Relaxed point defects in Ta2CoSi2 (C2/m)

Each is one defect in a periodic cell, named by the atoms that it adds and removes. Nearby atoms may have rearranged, and its site needn't be the most stable one. Unless it was free, the lattice is the bulk crystal's, which may come from another functional.

One Ta vacancy (Co12Si24Ta23), relaxed in LDA:
59
Lattice="9.4773 0 0.0125 -0.4423 5.4502 -7.8412 0.8845 0 15.6824" pbc="T T T"
Si 7.662 3.758 -4.944
Ta 0.802 3.643 -4.717
Ta 3.532 3.624 -3.109
Si 6.225 3.633 -3.024
Ta 5.395 1.793 -1.413
Ta 0.591 3.583 -1.366
Co 7.383 3.546 -1.098
Co 2.585 1.821 -0.992
Si 8.226 1.557 -0.558
Si 3.699 3.628 -0.531
Si 5.912 0 0.441
Si 5.837 3.625 0.525
Si 0.933 1.78 0.552
Co 2.067 0 1.033
Co 2.105 3.603 1.024
Co 6.861 1.81 1.118
Co 8.926 0 1.251
Ta 4.134 1.796 1.394
Ta 8.802 3.661 1.396
Si 8.104 1.693 2.898
Si 3.262 0 2.982
Si 3.282 3.627 2.959
Ta 5.936 0 3.09
Ta 1.244 1.808 3.124
Ta 5.952 3.657 3.131
Ta 3.974 1.826 4.732
Ta 8.734 3.609 4.714
Ta 8.725 0 4.75
Si 6.667 1.817 4.817
Si 1.887 0 4.903
Si 1.924 3.636 4.865
Ta 5.844 0 6.426
Ta 5.837 3.658 6.428
Ta 1.034 1.867 6.475
Co 7.826 1.905 6.743
Co 3.058 0 6.793
Co 3.027 3.63 6.85
Si 8.774 0 7.328
Si 4.141 1.822 7.311
Si 8.669 3.893 7.284
Si 1.495 0 8.36
Si 6.279 1.825 8.366
Si 1.375 3.67 8.393
Co 2.548 1.847 8.866
Co 7.271 0 8.988
Co 7.303 3.64 8.959
Ta 4.561 0 9.237
Ta 9.244 1.79 9.237
Ta 4.576 3.654 9.235
Si 3.725 1.823 10.801
Ta 1.679 0 10.929
Si 8.473 0 10.869
Ta 6.394 1.794 10.972
Ta 4.414 0 12.572
Ta 9.177 1.842 12.555
Si 2.366 1.815 12.706
Si 7.177 0 12.773
Ta 1.497 0 14.248
Si 4.57 0 15.164

One Co vacancy (Co11Si24Ta24), relaxed in LDA:
59
Lattice="9.4773 0 0.0125 -0.4423 5.4502 -7.8412 0.8845 0 15.6824" pbc="T T T"
Si 7.553 3.638 -4.852
Ta 0.736 3.629 -4.718
Ta 3.518 3.675 -3.128
Si 6.185 3.631 -2.962
Ta 5.336 1.799 -1.398
Ta 0.639 3.619 -1.382
Co 2.626 1.833 -1.125
Co 7.355 3.622 -1.039
Si 8.457 1.817 -0.495
Si 3.651 3.635 -0.524
Si 5.769 0 0.515
Si 5.785 3.624 0.533
Si 1.235 1.625 0.567
Co 6.861 1.81 1.051
Co 2.103 3.585 1.085
Ta 8.89 0 1.421
Ta 4.08 1.792 1.41
Ta 8.87 3.615 1.407
Si 3.151 0 2.904
Si 7.995 1.812 2.989
Si 3.284 3.633 2.99
Ta 5.915 0 3.113
Ta 1.178 1.821 3.123
Ta 5.951 3.624 3.114
Ta 3.96 1.775 4.714
Ta 8.671 0 4.756
Si 1.886 3.621 4.841
Ta 8.693 3.627 4.751
Si 1.87 0 4.851
Si 6.627 1.819 4.879
Ta 5.795 0 6.445
Ta 5.778 3.651 6.443
Ta 1.082 1.832 6.459
Co 3.055 0 6.743
Co 3.068 3.617 6.716
Co 7.797 1.828 6.803
Si 8.855 0 7.333
Si 4.093 1.815 7.318
Si 8.899 3.633 7.346
Si 1.544 0 8.368
Si 6.228 1.826 8.375
Si 1.677 3.826 8.408
Co 7.298 0 8.913
Co 2.545 1.865 8.927
Co 7.304 3.641 8.893
Ta 4.534 0 9.248
Ta 9.312 1.835 9.248
Ta 4.522 3.659 9.251
Si 8.464 0 10.824
Si 3.726 1.818 10.831
Ta 1.655 0 10.945
Ta 6.393 1.826 10.955
Ta 4.397 0 12.602
Ta 9.135 1.823 12.593
Si 7.081 0 12.71
Si 2.328 1.829 12.682
Ta 1.511 0 14.234
Co 8.26 0 14.648
Si 4.405 0 15.236

One Si vacancy (Co12Si23Ta24), relaxed in LDA:
59
Lattice="9.4773 0 0.0125 -0.4423 5.4502 -7.8412 0.8845 0 15.6824" pbc="T T T"
Si 7.608 3.622 -4.865
Ta 0.797 3.677 -4.681
Ta 3.605 3.58 -3.126
Si 6.25 3.619 -2.957
Ta 0.709 3.646 -1.458
Ta 5.367 1.816 -1.367
Co 2.663 1.899 -1.104
Co 7.393 3.635 -1.013
Si 3.532 3.843 -0.57
Si 8.472 1.822 -0.515
Si 1.127 1.805 0.534
Si 5.769 3.624 0.52
Si 5.8 0 0.551
Co 6.88 1.824 1.045
Co 2.127 3.623 1.109
Co 2.113 0 1.231
Ta 8.89 0 1.427
Ta 4.088 1.797 1.422
Ta 8.911 3.66 1.408
Si 8.05 1.829 2.976
Si 3.313 3.632 2.99
Si 3.285 0 3.142
Ta 5.989 0 3.128
Ta 5.991 3.632 3.109
Ta 1.239 1.774 3.16
Ta 8.72 0 4.732
Ta 4.047 1.871 4.716
Ta 8.734 3.633 4.746
Si 1.928 3.655 4.84
Si 6.692 1.832 4.884
Co 1.967 0 4.988
Ta 5.8 0 6.436
Ta 1.151 1.805 6.383
Ta 5.809 3.635 6.474
Co 3.105 3.552 6.737
Co 7.835 1.816 6.829
Si 8.937 0 7.324
Si 3.974 1.608 7.271
Si 8.915 3.629 7.326
Si 1.702 0 8.234
Si 6.211 1.827 8.362
Si 1.57 3.646 8.375
Co 7.304 0 8.868
Co 7.322 3.627 8.886
Co 2.569 1.828 8.95
Ta 9.353 1.791 9.249
Ta 4.582 0 9.292
Ta 4.531 3.654 9.263
Si 8.479 0 10.82
Si 3.755 1.819 10.831
Ta 1.684 0 10.903
Ta 6.433 1.819 10.95
Ta 4.438 0 12.59
Ta 9.177 1.818 12.587
Si 7.113 0 12.729
Si 2.37 1.796 12.681
Ta 1.571 0 14.289
Co 8.266 0 14.664
Si 4.479 0 15.189
